Relaxed surfaces of YSc3O6 (P21/m)

Miller indices refer to the conventional cell with roughly a = 8.7 Å, b = 3.2 Å, c = 8.9 Å, beta = 108.1°. A slab's termination, or an adsorbate's site, needn't be the most stable one. Unless it was free, the lattice is the bulk crystal's, which may come from another functional.

A (30-1) slab (48 O, 24 Sc and 8 Y atoms), relaxed in r2SCAN+rVV10:
80
Lattice="3.1753 0 0 0 25.0319 0 0 0 26.2139" pbc="T T F"
O 0.794 3.825 7.768
O 2.381 0.871 7.922
O 2.381 6.788 7.884
O 2.381 16.336 7.896
O 2.381 13.258 8.283
O 2.381 10.474 8.455
Sc 2.381 2.935 8.559
Sc 0.794 5.705 8.625
Sc 0.794 11.792 8.602
Y 0.794 15.049 8.699
O 0.794 22.835 8.677
Sc 0.794 0.134 8.836
O 0.794 19.952 8.9
Sc 2.381 21.662 8.886
Sc 2.381 8.434 9.018
Y 2.381 18.187 8.965
O 2.381 4.741 9.832
O 0.794 1.903 9.932
O 0.794 7.585 9.858
O 0.794 17.032 10.076
O 2.381 24.558 10.429
O 2.381 14.74 10.62
O 0.794 12.036 10.667
O 2.381 21.575 10.88
O 2.381 9.247 11.029
O 2.381 18.852 11.198
Sc 0.794 20.1 11.345
Y 0.794 23.452 11.529
Y 2.381 1.728 11.642
Sc 2.381 11.093 11.7
Sc 2.381 16.707 11.654
Sc 0.794 13.895 11.767
Sc 2.381 4.94 11.861
Sc 0.794 8.232 11.904
O 0.794 3.42 12.153
O 0.794 6.218 12.183
O 0.794 15.772 12.594
O 0.794 0.309 12.696
O 2.381 12.995 12.861
O 0.794 10.342 12.972
O 2.381 22.979 13.242
O 0.794 20.326 13.353
O 2.381 7.98 13.518
O 2.381 17.549 13.62
O 2.381 2.071 14.031
O 2.381 4.869 14.061
Sc 2.381 0.056 14.31
Sc 0.794 3.349 14.353
Sc 2.381 19.425 14.447
Sc 0.794 22.228 14.514
Y 0.794 6.561 14.572
Sc 0.794 16.613 14.56
Y 2.381 9.869 14.684
Sc 2.381 13.22 14.869
O 0.794 14.468 15.016
O 0.794 24.074 15.185
O 0.794 11.746 15.334
O 2.381 21.285 15.547
O 0.794 18.58 15.594
O 0.794 8.763 15.784
O 2.381 16.289 16.138
O 2.381 6.386 16.281
O 2.381 0.703 16.356
O 0.794 3.547 16.382
Y 0.794 15.134 17.249
Sc 0.794 24.887 17.196
Sc 0.794 11.659 17.328
O 2.381 13.368 17.314
Sc 2.381 8.155 17.378
O 2.381 10.485 17.537
Y 2.381 18.271 17.515
Sc 2.381 2.583 17.589
Sc 2.381 21.529 17.612
Sc 0.794 5.354 17.655
O 0.794 22.846 17.759
O 0.794 20.063 17.931
O 0.794 1.501 18.33
O 0.794 7.418 18.292
O 0.794 16.985 18.318
O 2.381 4.464 18.446

A (10-1) slab (24 O, 12 Sc and 4 Y atoms), relaxed in r2SCAN+rVV10 with the first 15 atoms held:
40
Lattice="3.1753 0 0 0 10.2227 0 0 0 28.1826" pbc="T T F"
Sc 2.381 3.929 11.767
O 2.381 0.326 12.048
O 0.794 4.913 12.574
Sc 0.794 1.31 12.854
O 2.381 8.096 13.272
O 2.381 2.726 13.496
Sc 0.794 6.799 13.491
O 0.794 0.338 14.699
O 2.381 5.598 14.686
Y 0.794 3.933 14.857
Sc 2.381 9.226 14.974
O 0.794 7.829 15.489
O 2.381 2.65 16.169
Sc 0.794 1.253 16.684
Y 2.381 6.546 16.8
O 2.381 0.117 7.692
O 0.794 5.283 7.705
Y 0.794 9.032 7.999
Sc 2.381 4.062 8.057
O 0.794 2.658 8.482
O 2.381 7.608 9
Sc 0.794 6.242 9.564
Y 2.381 1.36 9.665
O 2.381 4.926 9.935
O 0.794 9.877 9.984
O 0.794 2.521 11.128
Sc 2.381 8.683 11.166
O 0.794 7.386 11.312
O 0.794 4.885 16.923
O 2.381 10.153 16.987
Sc 2.381 3.748 18.059
O 0.794 7.691 18.172
O 0.794 2.496 18.388
Sc 2.381 9.108 18.974
O 2.381 5.437 19.082
O 0.794 10.176 19.61
Sc 0.794 6.585 19.885
Sc 0.794 1.829 20.312
O 2.381 7.701 20.451
O 2.381 2.743 20.801

A (10-3) slab (48 O, 24 Sc and 8 Y atoms), relaxed in r2SCAN+rVV10 with the first 34 atoms held:
80
Lattice="3.1753 0 0 0 24.6096 0 0 0 27.1224" pbc="T T F"
O 2.381 3.375 11.446
O 0.794 15.55 11.37
Sc 2.381 13.882 11.664
O 0.794 18.817 11.84
Sc 0.794 23.362 11.797
Sc 0.794 4.627 11.983
Y 0.794 7.87 12.017
Y 2.381 17.015 12.183
Sc 2.381 20.258 12.217
Sc 2.381 1.523 12.403
O 2.381 6.068 12.359
Sc 0.794 11.003 12.535
O 2.381 9.334 12.829
O 0.794 21.509 12.754
O 2.381 12.192 13.097
O 2.381 24.156 13.133
O 2.381 14.904 13.496
O 0.794 1.868 13.627
O 0.794 4.58 14.025
O 0.794 17.226 13.989
O 0.794 7.439 14.293
O 2.381 19.873 14.368
Sc 2.381 5.77 14.587
Sc 0.794 15.25 14.72
O 0.794 10.705 14.763
Sc 0.794 21.125 14.906
Y 0.794 24.368 14.94
Y 2.381 8.903 15.106
Sc 2.381 12.146 15.139
Sc 2.381 18.021 15.325
O 2.381 22.566 15.282
Sc 0.794 2.891 15.458
O 0.794 13.398 15.677
O 2.381 1.223 15.752
O 2.381 5.578 8.042
O 0.794 8.562 8.185
O 0.794 20.823 8.256
O 2.381 11.382 8.401
O 0.794 23.682 8.506
O 0.794 2.305 8.835
Sc 0.794 6.612 8.752
Sc 2.381 22.057 8.774
Sc 2.381 9.345 9.129
Y 2.381 0.616 9.235
Sc 2.381 3.897 9.222
O 2.381 14.332 9.235
Y 0.794 15.772 9.225
Sc 0.794 12.022 9.281
O 2.381 17.507 9.45
Sc 0.794 19.271 9.557
O 0.794 4.948 10.002
O 2.381 20.303 10.216
O 2.381 7.64 10.271
O 0.794 10.28 10.476
O 2.381 22.942 10.636
O 0.794 0.716 11.083
O 0.794 12.834 11.127
O 2.381 3.939 15.995
O 2.381 16.057 16.039
O 0.794 18.44 16.487
O 2.381 6.492 16.646
O 0.794 9.133 16.851
O 0.794 21.08 16.906
O 2.381 11.825 17.121
Sc 2.381 22.111 17.566
O 0.794 23.876 17.673
Sc 2.381 4.751 17.841
Y 2.381 1.001 17.897
O 0.794 2.44 17.888
Sc 0.794 12.876 17.9
Y 0.794 16.157 17.888
Sc 0.794 7.428 17.993
O 2.381 14.468 18.287
Sc 0.794 19.325 18.349
Sc 2.381 10.161 18.371
O 2.381 17.7 18.617
O 0.794 5.391 18.721
O 2.381 8.211 18.937
O 2.381 20.559 18.867
O 0.794 11.195 19.08

A (001) slab (24 O, 12 Sc and 4 Y atoms), relaxed in r2SCAN+rVV10:
40
Lattice="3.1753 0 0 0 8.6221 0 0 0 31.0205" pbc="T T F"
O 0.794 4.516 7.691
O 0.794 0.589 8.066
Sc 0.794 2.516 8.121
Sc 2.381 5.431 8.621
O 2.381 2.573 9.232
O 0.794 6.769 9.306
Y 2.381 8.62 9.55
O 2.381 4.863 10.522
O 0.794 1.171 10.96
Sc 2.381 2.753 11.334
Sc 0.794 5.817 11.422
O 2.381 7.462 11.654
O 0.794 3.734 12.228
Y 0.794 8.572 12.924
O 2.381 1.756 13.267
O 0.794 6.172 13.483
Sc 0.794 2.993 14.115
O 2.381 8.171 14.733
Sc 2.381 6.071 14.764
O 2.381 3.997 15.023
O 0.794 1.911 15.998
O 0.794 6.36 16.288
Sc 0.794 8.459 16.257
Sc 2.381 2.915 16.906
O 2.381 8.358 17.538
O 0.794 4.153 17.754
Y 2.381 5.958 18.097
O 2.381 2.174 18.792
O 0.794 7.069 19.366
Sc 2.381 0.091 19.599
Sc 0.794 3.155 19.687
O 2.381 4.737 20.061
O 0.794 1.046 20.499
Y 0.794 5.91 21.47
O 2.381 7.761 21.715
O 0.794 3.336 21.789
Sc 0.794 0.478 22.399
Sc 2.381 3.392 22.899
O 2.381 5.319 22.954
O 2.381 1.393 23.33

A (30-1) slab (72 O, 36 Sc and 12 Y atoms), relaxed in r2SCAN+rVV10 with the first 40 atoms held:
120
Lattice="3.1753 0 0 0 25.0319 0 0 0 31.9609" pbc="T T F"
O 2.381 7.943 13.397
O 2.381 23.082 13.407
O 0.794 20.343 13.491
O 2.381 17.503 13.696
O 2.381 4.899 14.028
O 2.381 2.1 14.179
Sc 0.794 3.367 14.293
Sc 2.381 0.024 14.48
Y 0.794 6.662 14.475
Sc 2.381 19.394 14.469
Y 2.381 9.916 14.612
Sc 0.794 16.553 14.607
Sc 0.794 22.215 14.619
Sc 2.381 13.211 14.795
O 0.794 14.478 14.909
O 0.794 11.679 15.06
O 0.794 24.107 15.391
O 2.381 21.267 15.596
O 0.794 8.634 15.69
O 0.794 18.528 15.68
O 2.381 6.339 16.28
O 2.381 16.232 16.271
O 0.794 3.6 16.365
O 2.381 0.76 16.57
O 2.381 13.187 16.901
O 2.381 10.389 17.052
Sc 0.794 11.656 17.166
Sc 2.381 2.651 17.342
Y 0.794 14.951 17.348
Sc 2.381 8.313 17.354
Sc 0.794 5.472 17.492
Y 2.381 18.205 17.486
Sc 0.794 24.842 17.481
Sc 2.381 21.499 17.668
O 0.794 22.766 17.782
O 0.794 19.968 17.933
O 0.794 7.364 18.265
O 2.381 4.524 18.47
O 0.794 1.785 18.554
O 0.794 16.923 18.564
O 0.794 3.768 7.777
O 2.381 6.741 7.805
O 2.381 16.403 7.91
O 2.381 0.83 7.997
O 2.381 13.29 8.216
O 2.381 10.479 8.342
Sc 0.794 11.812 8.509
Sc 2.381 2.912 8.598
Sc 0.794 5.691 8.568
Y 0.794 15.081 8.683
O 0.794 22.87 8.813
Sc 0.794 0.115 8.918
Sc 2.381 8.435 8.909
Y 2.381 18.216 9.022
O 0.794 20.022 9.033
Sc 2.381 21.693 9.026
O 0.794 7.575 9.746
O 2.381 4.727 9.811
O 0.794 1.883 10.004
O 0.794 17.099 10.099
O 0.794 12.033 10.56
O 2.381 14.786 10.556
O 2.381 24.574 10.559
O 2.381 9.235 10.896
O 2.381 21.619 11.029
O 2.381 18.885 11.314
Sc 0.794 20.112 11.441
Sc 2.381 11.094 11.6
Y 2.381 1.694 11.71
Sc 0.794 13.885 11.714
Sc 2.381 16.698 11.686
Y 0.794 23.48 11.659
Sc 2.381 4.955 11.82
Sc 0.794 8.252 11.783
O 0.794 6.206 12.097
O 0.794 3.388 12.188
O 0.794 15.773 12.563
O 2.381 12.971 12.712
O 0.794 0.333 12.834
O 0.794 10.27 12.828
O 2.381 14.596 19.133
O 2.381 24.533 19.126
O 0.794 11.896 19.249
O 2.381 9.094 19.398
O 2.381 21.478 19.773
O 2.381 18.66 19.864
Sc 0.794 19.911 20.141
Sc 2.381 10.982 20.247
Sc 2.381 16.614 20.178
Y 2.381 1.387 20.302
Sc 0.794 8.168 20.274
Y 0.794 23.172 20.251
Sc 0.794 13.773 20.361
Sc 2.381 4.755 20.52
O 0.794 5.982 20.647
O 0.794 3.248 20.932
O 0.794 15.631 21.065
O 0.794 0.292 21.402
O 0.794 10.08 21.405
O 2.381 12.833 21.401
O 2.381 7.768 21.862
O 2.381 22.983 21.957
O 2.381 17.291 22.215
O 0.794 20.14 22.15
Sc 0.794 3.174 22.935
O 2.381 4.844 22.928
Y 0.794 6.651 22.939
Sc 2.381 24.752 23.043
O 2.381 1.996 23.148
Sc 0.794 16.431 23.052
Y 2.381 9.786 23.278
Sc 2.381 19.175 23.393
Sc 0.794 21.954 23.363
Sc 2.381 13.055 23.452
O 0.794 14.387 23.619
O 0.794 11.576 23.745
O 0.794 24.037 23.964
O 0.794 8.463 24.051
O 0.794 18.126 24.156
O 2.381 21.099 24.184
